Relaxed structures from a DFT study of these cases:
- the reaction EtOH → C2H5O* + H* (by C-H scission, with the H going to the surface's N; EtOH = ethanol) on bare TiN(100)
- the reaction EtOH → C2H5O* + H* (by C-H scission, on the surface's metal atoms; EtOH = ethanol) on bare TiN(100)
- the reaction EtOH → OEt* + H* (by O-H scission, with the H going to the surface's N; EtOH = ethanol) on bare TiN(100)
- ethanol adsorbed on bare TiN(100)

They can include metastable forms and reference structures, such as a clean host or a free molecule. Learned potentials proposed many of the starting structures, and made any amorphous part.

A slab (C2H6N52OTi52), relaxed in r2SCAN+rVV10 with the first 52 atoms held:
113
Lattice="10.77 0 0 0 10.77 0 0 0 25" pbc="T T F"
N 0 0 6
Ti 2.071 0.414 6
N 4.142 0.828 6
Ti 6.214 1.243 6
N 8.285 1.657 6
Ti 10.356 2.071 6
N 1.657 2.485 6
Ti 3.728 2.9 6
N 5.799 3.314 6
Ti 7.87 3.728 6
N 9.942 4.142 6
Ti 1.243 4.557 6
N 3.314 4.971 6
Ti 5.385 5.385 6
N 7.456 5.799 6
Ti 9.527 6.214 6
N 0.828 6.628 6
Ti 2.9 7.042 6
N 4.971 7.456 6
Ti 7.042 7.87 6
N 9.113 8.285 6
Ti 0.414 8.699 6
N 2.485 9.113 6
Ti 4.557 9.527 6
N 6.628 9.942 6
Ti 8.699 10.356 6
Ti 0 0 8.112
N 2.071 0.414 8.112
Ti 4.142 0.828 8.112
N 6.214 1.243 8.112
Ti 8.285 1.657 8.112
N 10.356 2.071 8.112
Ti 1.657 2.485 8.112
N 3.728 2.9 8.112
Ti 5.799 3.314 8.112
N 7.87 3.728 8.112
Ti 9.942 4.142 8.112
N 1.243 4.557 8.112
Ti 3.314 4.971 8.112
N 5.385 5.385 8.112
Ti 7.456 5.799 8.112
N 9.527 6.214 8.112
Ti 0.828 6.628 8.112
N 2.9 7.042 8.112
Ti 4.971 7.456 8.112
N 7.042 7.87 8.112
Ti 9.113 8.285 8.112
N 0.414 8.699 8.112
Ti 2.485 9.113 8.112
N 4.557 9.527 8.112
Ti 6.628 9.942 8.112
N 8.699 10.356 8.112
Ti 2.073 0.414 10.227
N 4.143 0.828 10.241
Ti 6.214 1.243 10.226
N 8.285 1.655 10.241
Ti 10.355 2.068 10.225
N 1.657 2.485 10.24
Ti 3.728 2.9 10.226
N 5.8 3.314 10.24
Ti 7.87 3.731 10.223
N 9.941 4.144 10.241
Ti 1.244 4.556 10.225
N 3.315 4.971 10.239
Ti 5.384 5.385 10.226
N 7.457 5.8 10.24
Ti 9.525 6.227 10.233
N 0.827 6.627 10.241
Ti 2.898 7.043 10.224
N 4.974 7.457 10.241
Ti 7.058 7.873 10.239
N 9.114 8.285 10.246
Ti 0.4 8.696 10.242
N 2.483 9.112 10.245
Ti 4.559 9.527 10.222
N 6.629 9.941 10.241
Ti 8.702 10.342 10.229
N 0 10.768 10.241
Ti 0.001 0.01 12.233
Ti 4.143 0.83 12.236
Ti 8.283 1.659 12.234
Ti 1.659 2.488 12.235
Ti 5.8 3.312 12.235
Ti 9.942 4.136 12.233
Ti 3.319 4.97 12.235
Ti 7.453 5.791 12.232
Ti 0.836 6.618 12.231
Ti 4.972 7.457 12.234
Ti 2.496 9.114 12.238
Ti 6.624 9.947 12.236
Ti 9.09 8.283 12.313
N 2.073 0.417 12.391
N 6.213 1.244 12.392
N 10.357 2.071 12.392
N 3.729 2.9 12.393
N 7.87 3.727 12.393
N 1.244 4.556 12.394
N 5.385 5.384 12.393
N 9.529 6.202 12.382
N 2.902 7.04 12.391
N 7.032 7.869 12.393
N 0.428 8.702 12.41
N 4.555 9.528 12.394
N 8.695 10.368 12.37
H 10.352 8.485 14.435
O 9.395 8.37 14.566
H 7.084 7.176 14.948
H 9.455 6.345 15.017
C 9.159 7.288 15.49
C 7.694 7.282 15.847
H 7.413 8.215 16.339
H 9.779 7.45 16.377
H 7.475 6.451 16.519

A slab (C2H6N52OTi52), relaxed in r2SCAN+rVV10 with the first 52 atoms held:
113
Lattice="10.77 0 0 0 10.77 0 0 0 25" pbc="T T F"
N 0 0 6
Ti 2.071 0.414 6
N 4.142 0.828 6
Ti 6.214 1.243 6
N 8.285 1.657 6
Ti 10.356 2.071 6
N 1.657 2.485 6
Ti 3.728 2.9 6
N 5.799 3.314 6
Ti 7.87 3.728 6
N 9.942 4.142 6
Ti 1.243 4.557 6
N 3.314 4.971 6
Ti 5.385 5.385 6
N 7.456 5.799 6
Ti 9.527 6.214 6
N 0.828 6.628 6
Ti 2.9 7.042 6
N 4.971 7.456 6
Ti 7.042 7.87 6
N 9.113 8.285 6
Ti 0.414 8.699 6
N 2.485 9.113 6
Ti 4.557 9.527 6
N 6.628 9.942 6
Ti 8.699 10.356 6
Ti 0 0 8.112
N 2.071 0.414 8.112
Ti 4.142 0.828 8.112
N 6.214 1.243 8.112
Ti 8.285 1.657 8.112
N 10.356 2.071 8.112
Ti 1.657 2.485 8.112
N 3.728 2.9 8.112
Ti 5.799 3.314 8.112
N 7.87 3.728 8.112
Ti 9.942 4.142 8.112
N 1.243 4.557 8.112
Ti 3.314 4.971 8.112
N 5.385 5.385 8.112
Ti 7.456 5.799 8.112
N 9.527 6.214 8.112
Ti 0.828 6.628 8.112
N 2.9 7.042 8.112
Ti 4.971 7.456 8.112
N 7.042 7.87 8.112
Ti 9.113 8.285 8.112
N 0.414 8.699 8.112
Ti 2.485 9.113 8.112
N 4.557 9.527 8.112
Ti 6.628 9.942 8.112
N 8.699 10.356 8.112
N -0.001 0.003 10.243
Ti 2.07 0.413 10.226
N 4.141 0.829 10.24
Ti 6.212 1.243 10.227
N 8.285 1.658 10.239
Ti 10.353 2.088 10.239
N 1.656 2.486 10.242
Ti 3.726 2.899 10.223
N 5.801 3.315 10.242
Ti 7.883 3.73 10.232
N 9.942 4.142 10.242
Ti 1.229 4.555 10.228
N 3.311 4.97 10.241
Ti 5.388 5.386 10.223
N 7.457 5.799 10.241
Ti 9.53 6.198 10.241
N 0.828 6.627 10.241
Ti 2.899 7.042 10.227
N 4.971 7.456 10.24
Ti 7.043 7.872 10.225
N 9.114 8.282 10.245
Ti 0.413 8.697 10.224
N 2.484 9.113 10.24
Ti 4.556 9.528 10.226
N 6.628 9.942 10.24
Ti 8.7 10.359 10.224
Ti 0.001 0.001 12.236
Ti 4.142 0.828 12.235
Ti 8.28 1.651 12.232
Ti 1.663 2.486 12.236
Ti 5.794 3.314 12.233
Ti 3.317 4.972 12.233
Ti 7.446 5.804 12.23
Ti 0.833 6.628 12.235
Ti 4.967 7.457 12.235
Ti 9.113 8.291 12.238
Ti 2.484 9.114 12.235
Ti 6.626 9.94 12.235
Ti 9.949 4.131 12.309
N 2.072 0.414 12.393
N 6.212 1.243 12.395
N 10.358 2.062 12.398
N 3.729 2.899 12.393
N 7.859 3.726 12.38
N 1.257 4.559 12.368
N 5.384 5.387 12.393
N 9.524 6.223 12.41
N 2.9 7.043 12.393
N 7.039 7.872 12.392
N 0.415 8.701 12.392
N 4.556 9.528 12.393
N 8.697 10.355 12.396
O 9.921 4.277 14.554
H 9.489 5.136 14.668
H 8.236 3.173 15.053
H 9.808 2.365 15.17
C 9.275 3.293 15.382
C 9.359 3.665 16.844
H 8.821 4.594 17.046
H 10.397 3.791 17.151
H 8.907 2.881 17.455

A slab (C2H6N52OTi52), relaxed in r2SCAN+rVV10 with the first 52 atoms held:
113
Lattice="10.77 0 0 0 10.77 0 0 0 25" pbc="T T F"
N 0 0 6
Ti 2.071 0.414 6
N 4.142 0.828 6
Ti 6.214 1.243 6
N 8.285 1.657 6
Ti 10.356 2.071 6
N 1.657 2.485 6
Ti 3.728 2.9 6
N 5.799 3.314 6
Ti 7.87 3.728 6
N 9.942 4.142 6
Ti 1.243 4.557 6
N 3.314 4.971 6
Ti 5.385 5.385 6
N 7.456 5.799 6
Ti 9.527 6.214 6
N 0.828 6.628 6
Ti 2.9 7.042 6
N 4.971 7.456 6
Ti 7.042 7.87 6
N 9.113 8.285 6
Ti 0.414 8.699 6
N 2.485 9.113 6
Ti 4.557 9.527 6
N 6.628 9.942 6
Ti 8.699 10.356 6
Ti 0 0 8.112
N 2.071 0.414 8.112
Ti 4.142 0.828 8.112
N 6.214 1.243 8.112
Ti 8.285 1.657 8.112
N 10.356 2.071 8.112
Ti 1.657 2.485 8.112
N 3.728 2.9 8.112
Ti 5.799 3.314 8.112
N 7.87 3.728 8.112
Ti 9.942 4.142 8.112
N 1.243 4.557 8.112
Ti 3.314 4.971 8.112
N 5.385 5.385 8.112
Ti 7.456 5.799 8.112
N 9.527 6.214 8.112
Ti 0.828 6.628 8.112
N 2.9 7.042 8.112
Ti 4.971 7.456 8.112
N 7.042 7.87 8.112
Ti 9.113 8.285 8.112
N 0.414 8.699 8.112
Ti 2.485 9.113 8.112
N 4.557 9.527 8.112
Ti 6.628 9.942 8.112
N 8.699 10.356 8.112
N 0 0 10.239
Ti 2.071 0.413 10.226
N 4.142 0.828 10.239
Ti 6.213 1.243 10.227
N 8.285 1.655 10.241
Ti 10.356 2.069 10.223
N 1.656 2.485 10.24
Ti 3.727 2.9 10.226
N 5.799 3.314 10.24
Ti 7.871 3.732 10.224
N 9.94 4.145 10.242
Ti 1.242 4.555 10.225
N 3.313 4.971 10.24
Ti 5.384 5.386 10.227
N 7.456 5.8 10.241
Ti 9.525 6.228 10.23
N 0.828 6.627 10.242
Ti 2.898 7.042 10.223
N 4.974 7.457 10.245
Ti 7.056 7.872 10.242
N 9.113 8.285 10.246
Ti 0.398 8.697 10.237
N 2.482 9.112 10.241
Ti 4.558 9.526 10.223
N 6.628 9.941 10.24
Ti 8.701 10.342 10.233
Ti 0.003 0.009 12.232
Ti 4.138 0.829 12.235
Ti 8.285 1.663 12.233
Ti 1.657 2.487 12.235
Ti 5.797 3.31 12.235
Ti 9.943 4.141 12.234
Ti 3.314 4.969 12.236
Ti 7.455 5.788 12.233
Ti 0.832 6.623 12.237
Ti 4.959 7.454 12.237
Ti 2.482 9.113 12.234
Ti 6.619 9.951 12.229
Ti 9.14 8.29 12.311
N 2.072 0.416 12.394
N 6.212 1.242 12.395
N 10.356 2.072 12.394
N 3.727 2.899 12.392
N 7.869 3.728 12.392
N 1.243 4.555 12.392
N 5.383 5.383 12.391
N 9.53 6.202 12.373
N 2.901 7.04 12.394
N 7.027 7.867 12.412
N 0.425 8.7 12.391
N 4.554 9.528 12.39
N 8.698 10.367 12.381
H 7.887 8.018 14.413
O 8.829 8.202 14.573
H 0.19 9.75 14.86
H 8.5 10.206 15.012
C 8.944 9.319 15.478
C 10.403 9.544 15.778
H 0.075 8.659 16.238
H 8.39 9.08 16.391
H 10.521 10.39 16.456

A slab (C2H6N52OTi52), relaxed in r2SCAN+rVV10 with the first 52 atoms held:
113
Lattice="10.77 0 0 0 10.77 0 0 0 25" pbc="T T F"
N 0 0 6
Ti 2.071 0.414 6
N 4.142 0.828 6
Ti 6.214 1.243 6
N 8.285 1.657 6
Ti 10.356 2.071 6
N 1.657 2.485 6
Ti 3.728 2.9 6
N 5.799 3.314 6
Ti 7.87 3.728 6
N 9.942 4.142 6
Ti 1.243 4.557 6
N 3.314 4.971 6
Ti 5.385 5.385 6
N 7.456 5.799 6
Ti 9.527 6.214 6
N 0.828 6.628 6
Ti 2.9 7.042 6
N 4.971 7.456 6
Ti 7.042 7.87 6
N 9.113 8.285 6
Ti 0.414 8.699 6
N 2.485 9.113 6
Ti 4.557 9.527 6
N 6.628 9.942 6
Ti 8.699 10.356 6
Ti 0 0 8.112
N 2.071 0.414 8.112
Ti 4.142 0.828 8.112
N 6.214 1.243 8.112
Ti 8.285 1.657 8.112
N 10.356 2.071 8.112
Ti 1.657 2.485 8.112
N 3.728 2.9 8.112
Ti 5.799 3.314 8.112
N 7.87 3.728 8.112
Ti 9.942 4.142 8.112
N 1.243 4.557 8.112
Ti 3.314 4.971 8.112
N 5.385 5.385 8.112
Ti 7.456 5.799 8.112
N 9.527 6.214 8.112
Ti 0.828 6.628 8.112
N 2.9 7.042 8.112
Ti 4.971 7.456 8.112
N 7.042 7.87 8.112
Ti 9.113 8.285 8.112
N 0.414 8.699 8.112
Ti 2.485 9.113 8.112
N 4.557 9.527 8.112
Ti 6.628 9.942 8.112
N 8.699 10.356 8.112
N 0.001 -0.001 10.242
Ti 2.058 0.413 10.228
N 4.14 0.828 10.241
Ti 6.216 1.242 10.224
N 8.285 1.658 10.239
Ti 10.359 2.055 10.24
N 1.657 2.485 10.242
Ti 3.729 2.899 10.226
N 5.8 3.313 10.24
Ti 7.871 3.729 10.226
N 9.943 4.139 10.242
Ti 1.244 4.555 10.224
N 3.314 4.97 10.24
Ti 5.386 5.384 10.227
N 7.457 5.799 10.24
Ti 9.528 6.215 10.223
N 0.827 6.631 10.246
Ti 2.898 7.04 10.227
N 4.97 7.456 10.24
Ti 7.041 7.87 10.225
N 9.113 8.286 10.241
Ti 0.413 8.713 10.241
N 2.485 9.114 10.241
Ti 4.553 9.528 10.223
N 6.63 9.942 10.241
Ti 8.713 10.359 10.231
Ti 4.145 0.829 12.233
Ti 8.278 1.66 12.231
Ti 1.662 2.487 12.236
Ti 5.797 3.314 12.235
Ti 9.942 4.143 12.236
Ti 3.315 4.971 12.236
Ti 7.456 5.796 12.236
Ti 0.829 6.622 12.239
Ti 4.973 7.455 12.235
Ti 9.105 8.277 12.231
Ti 2.492 9.113 12.234
Ti 6.623 9.941 12.232
Ti 0.002 0.014 12.309
N 2.085 0.419 12.368
N 6.214 1.243 12.395
N 10.354 2.08 12.399
N 3.73 2.9 12.392
N 7.869 3.728 12.393
N 1.244 4.558 12.394
N 5.385 5.384 12.393
N 9.525 6.211 12.393
N 2.901 7.041 12.392
N 7.041 7.869 12.394
N 0.416 8.689 12.411
N 4.557 9.527 12.393
N 8.687 10.353 12.379
O 0.044 10.627 14.548
H 0.047 9.662 14.636
H 8.812 0.05 15.06
H 9.834 1.492 15.194
C 9.79 0.419 15.39
C 10.046 0.106 16.845
H 10.016 9.799 17.025
H 0.251 0.482 17.157
H 9.278 0.569 17.467

A slab (C2H6N52OTi52), relaxed in r2SCAN+rVV10 with the first 52 atoms held:
113
Lattice="10.77 0 0 0 10.77 0 0 0 25" pbc="T T F"
N 0 0 6
Ti 2.071 0.414 6
N 4.142 0.828 6
Ti 6.214 1.243 6
N 8.285 1.657 6
Ti 10.356 2.071 6
N 1.657 2.485 6
Ti 3.728 2.9 6
N 5.799 3.314 6
Ti 7.87 3.728 6
N 9.942 4.142 6
Ti 1.243 4.557 6
N 3.314 4.971 6
Ti 5.385 5.385 6
N 7.456 5.799 6
Ti 9.527 6.214 6
N 0.828 6.628 6
Ti 2.9 7.042 6
N 4.971 7.456 6
Ti 7.042 7.87 6
N 9.113 8.285 6
Ti 0.414 8.699 6
N 2.485 9.113 6
Ti 4.557 9.527 6
N 6.628 9.942 6
Ti 8.699 10.356 6
Ti 0 0 8.112
N 2.071 0.414 8.112
Ti 4.142 0.828 8.112
N 6.214 1.243 8.112
Ti 8.285 1.657 8.112
N 10.356 2.071 8.112
Ti 1.657 2.485 8.112
N 3.728 2.9 8.112
Ti 5.799 3.314 8.112
N 7.87 3.728 8.112
Ti 9.942 4.142 8.112
N 1.243 4.557 8.112
Ti 3.314 4.971 8.112
N 5.385 5.385 8.112
Ti 7.456 5.799 8.112
N 9.527 6.214 8.112
Ti 0.828 6.628 8.112
N 2.9 7.042 8.112
Ti 4.971 7.456 8.112
N 7.042 7.87 8.112
Ti 9.113 8.285 8.112
N 0.414 8.699 8.112
Ti 2.485 9.113 8.112
N 4.557 9.527 8.112
Ti 6.628 9.942 8.112
N 8.699 10.356 8.112
Ti 2.074 0.413 10.225
N 4.143 0.828 10.24
Ti 6.214 1.244 10.226
N 8.285 1.655 10.241
Ti 10.356 2.068 10.223
N 1.657 2.485 10.24
Ti 3.729 2.9 10.226
N 5.8 3.315 10.24
Ti 7.87 3.731 10.223
N 9.941 4.144 10.241
Ti 1.243 4.557 10.226
N 3.314 4.972 10.24
Ti 5.384 5.386 10.226
N 7.456 5.8 10.242
Ti 9.525 6.227 10.227
N 0.827 6.628 10.241
Ti 2.897 7.043 10.224
N 4.974 7.457 10.243
Ti 7.058 7.873 10.238
N 9.113 8.284 10.242
Ti 0.399 8.696 10.241
N 2.482 9.112 10.245
Ti 4.559 9.526 10.225
N 6.629 9.942 10.239
Ti 8.701 10.342 10.232
N 0 10.769 10.241
Ti 0.005 0.009 12.231
Ti 4.141 0.83 12.236
Ti 8.285 1.662 12.233
Ti 1.658 2.488 12.235
Ti 5.8 3.314 12.236
Ti 9.942 4.139 12.232
Ti 3.316 4.971 12.235
Ti 7.457 5.794 12.235
Ti 0.83 6.622 12.235
Ti 4.972 7.456 12.236
Ti 2.492 9.113 12.239
Ti 6.623 9.947 12.232
Ti 9.101 8.276 12.308
N 2.073 0.417 12.392
N 6.214 1.244 12.394
N 10.357 2.071 12.393
N 3.729 2.9 12.393
N 7.87 3.728 12.392
N 1.244 4.556 12.392
N 5.384 5.384 12.394
N 9.53 6.199 12.367
N 2.901 7.041 12.392
N 7.033 7.868 12.397
N 0.424 8.702 12.411
N 4.556 9.529 12.396
N 8.696 10.368 12.38
O 9.239 8.292 14.547
H 10.106 8.704 14.666
H 8.161 9.994 15.044
H 7.328 8.433 15.157
C 8.262 8.953 15.373
C 8.631 8.862 16.834
H 9.576 9.373 17.034
H 8.727 7.821 17.145
H 7.861 9.337 17.443

A slab (C2H6N52OTi52), relaxed in r2SCAN+rVV10 with the first 52 atoms held:
113
Lattice="10.77 0 0 0 10.77 0 0 0 25" pbc="T T F"
N 0 0 6
Ti 2.071 0.414 6
N 4.142 0.828 6
Ti 6.214 1.243 6
N 8.285 1.657 6
Ti 10.356 2.071 6
N 1.657 2.485 6
Ti 3.728 2.9 6
N 5.799 3.314 6
Ti 7.87 3.728 6
N 9.942 4.142 6
Ti 1.243 4.557 6
N 3.314 4.971 6
Ti 5.385 5.385 6
N 7.456 5.799 6
Ti 9.527 6.214 6
N 0.828 6.628 6
Ti 2.9 7.042 6
N 4.971 7.456 6
Ti 7.042 7.87 6
N 9.113 8.285 6
Ti 0.414 8.699 6
N 2.485 9.113 6
Ti 4.557 9.527 6
N 6.628 9.942 6
Ti 8.699 10.356 6
Ti 0 0 8.112
N 2.071 0.414 8.112
Ti 4.142 0.828 8.112
N 6.214 1.243 8.112
Ti 8.285 1.657 8.112
N 10.356 2.071 8.112
Ti 1.657 2.485 8.112
N 3.728 2.9 8.112
Ti 5.799 3.314 8.112
N 7.87 3.728 8.112
Ti 9.942 4.142 8.112
N 1.243 4.557 8.112
Ti 3.314 4.971 8.112
N 5.385 5.385 8.112
Ti 7.456 5.799 8.112
N 9.527 6.214 8.112
Ti 0.828 6.628 8.112
N 2.9 7.042 8.112
Ti 4.971 7.456 8.112
N 7.042 7.87 8.112
Ti 9.113 8.285 8.112
N 0.414 8.699 8.112
Ti 2.485 9.113 8.112
N 4.557 9.527 8.112
Ti 6.628 9.942 8.112
N 8.699 10.356 8.112
N 0 0 10.242
Ti 2.058 0.412 10.232
N 4.14 0.828 10.241
Ti 6.216 1.243 10.222
N 8.285 1.657 10.242
Ti 10.358 2.055 10.238
N 1.657 2.485 10.239
Ti 3.729 2.899 10.226
N 5.8 3.313 10.24
Ti 7.871 3.729 10.225
N 9.942 4.139 10.242
Ti 1.242 4.555 10.225
N 3.313 4.97 10.24
Ti 5.385 5.385 10.226
N 7.457 5.799 10.24
Ti 9.528 6.216 10.224
N 0.827 6.631 10.245
Ti 2.898 7.04 10.225
N 4.971 7.456 10.24
Ti 7.042 7.87 10.226
N 9.113 8.286 10.242
Ti 0.411 8.714 10.241
N 2.484 9.113 10.24
Ti 4.554 9.527 10.223
N 6.63 9.942 10.241
Ti 8.712 10.358 10.228
Ti 4.147 0.829 12.232
Ti 8.278 1.656 12.235
Ti 1.662 2.491 12.232
Ti 5.799 3.314 12.236
Ti 9.94 4.141 12.235
Ti 3.315 4.972 12.236
Ti 7.456 5.797 12.235
Ti 0.828 6.622 12.239
Ti 4.974 7.455 12.235
Ti 9.108 8.283 12.235
Ti 2.495 9.108 12.23
Ti 6.625 9.941 12.233
Ti 10.762 0.012 12.309
N 2.083 0.417 12.379
N 6.213 1.243 12.392
N 10.353 2.08 12.398
N 3.729 2.899 12.395
N 7.869 3.729 12.392
N 1.244 4.558 12.396
N 5.386 5.385 12.393
N 9.526 6.212 12.392
N 2.902 7.041 12.392
N 7.041 7.87 12.393
N 0.417 8.69 12.412
N 4.557 9.526 12.394
N 8.684 10.354 12.369
O 0.022 10.641 14.548
H 0.406 9.758 14.649
H 1.787 0.844 15.047
H 0.285 1.778 15.135
C 0.739 0.814 15.368
C 0.611 0.474 16.834
H 10.333 0.452 17.137
H 1.054 10.27 17.054
H 1.133 1.219 17.436

A slab (C2H6N52OTi52), relaxed in r2SCAN+rVV10 with the first 52 atoms held:
113
Lattice="10.77 0 0 0 10.77 0 0 0 25" pbc="T T F"
N 0 0 6
Ti 2.071 0.414 6
N 4.142 0.828 6
Ti 6.214 1.243 6
N 8.285 1.657 6
Ti 10.356 2.071 6
N 1.657 2.485 6
Ti 3.728 2.9 6
N 5.799 3.314 6
Ti 7.87 3.728 6
N 9.942 4.142 6
Ti 1.243 4.557 6
N 3.314 4.971 6
Ti 5.385 5.385 6
N 7.456 5.799 6
Ti 9.527 6.214 6
N 0.828 6.628 6
Ti 2.9 7.042 6
N 4.971 7.456 6
Ti 7.042 7.87 6
N 9.113 8.285 6
Ti 0.414 8.699 6
N 2.485 9.113 6
Ti 4.557 9.527 6
N 6.628 9.942 6
Ti 8.699 10.356 6
Ti 0 0 8.112
N 2.071 0.414 8.112
Ti 4.142 0.828 8.112
N 6.214 1.243 8.112
Ti 8.285 1.657 8.112
N 10.356 2.071 8.112
Ti 1.657 2.485 8.112
N 3.728 2.9 8.112
Ti 5.799 3.314 8.112
N 7.87 3.728 8.112
Ti 9.942 4.142 8.112
N 1.243 4.557 8.112
Ti 3.314 4.971 8.112
N 5.385 5.385 8.112
Ti 7.456 5.799 8.112
N 9.527 6.214 8.112
Ti 0.828 6.628 8.112
N 2.9 7.042 8.112
Ti 4.971 7.456 8.112
N 7.042 7.87 8.112
Ti 9.113 8.285 8.112
N 0.414 8.699 8.112
Ti 2.485 9.113 8.112
N 4.557 9.527 8.112
Ti 6.628 9.942 8.112
N 8.699 10.356 8.112
N -0.001 0 10.234
Ti 2.068 0.416 10.219
N 4.141 0.828 10.24
Ti 6.208 1.267 10.223
N 8.284 1.658 10.236
Ti 10.352 2.07 10.218
N 1.662 2.486 10.237
Ti 3.754 2.909 10.224
Ti 7.84 3.725 10.223
N 9.938 4.141 10.238
Ti 1.254 4.558 10.229
N 3.318 4.972 10.24
Ti 5.389 5.364 10.214
N 7.456 5.798 10.241
Ti 9.522 6.213 10.231
N 0.828 6.628 10.237
Ti 2.908 7.041 10.228
N 4.974 7.45 10.24
Ti 7.038 7.864 10.229
N 9.112 8.286 10.236
Ti 0.415 8.7 10.218
N 2.485 9.114 10.236
Ti 4.558 9.524 10.23
N 6.627 9.948 10.237
Ti 8.699 10.357 10.218
N 5.798 3.316 10.281
Ti 0.001 -0.001 12.23
Ti 4.121 0.807 12.235
Ti 8.312 1.656 12.23
Ti 1.644 2.466 12.227
Ti 9.969 4.134 12.229
Ti 3.22 4.956 12.229
Ti 7.548 5.815 12.231
Ti 0.809 6.638 12.233
Ti 4.959 7.553 12.23
Ti 9.115 8.303 12.232
Ti 2.469 9.115 12.232
Ti 6.639 9.957 12.227
N 3.709 2.892 12.341
N 7.888 3.731 12.347
N 2.064 0.413 12.387
N 6.221 1.227 12.384
N 10.357 2.066 12.387
N 1.24 4.552 12.404
N 9.533 6.217 12.403
N 2.897 7.046 12.388
N 7.045 7.875 12.39
N 0.413 8.703 12.388
N 4.551 9.535 12.405
N 8.705 10.355 12.387
Ti 5.83 3.188 12.497
N 5.379 5.437 12.527
H 5.388 5.25 13.54
O 5.736 3.347 14.38
H 4.653 1.663 14.887
H 7.086 1.132 15.099
C 5.356 2.399 15.329
C 6.559 1.665 15.896
H 4.806 2.895 16.142
H 7.252 2.375 16.352
H 6.254 0.938 16.652
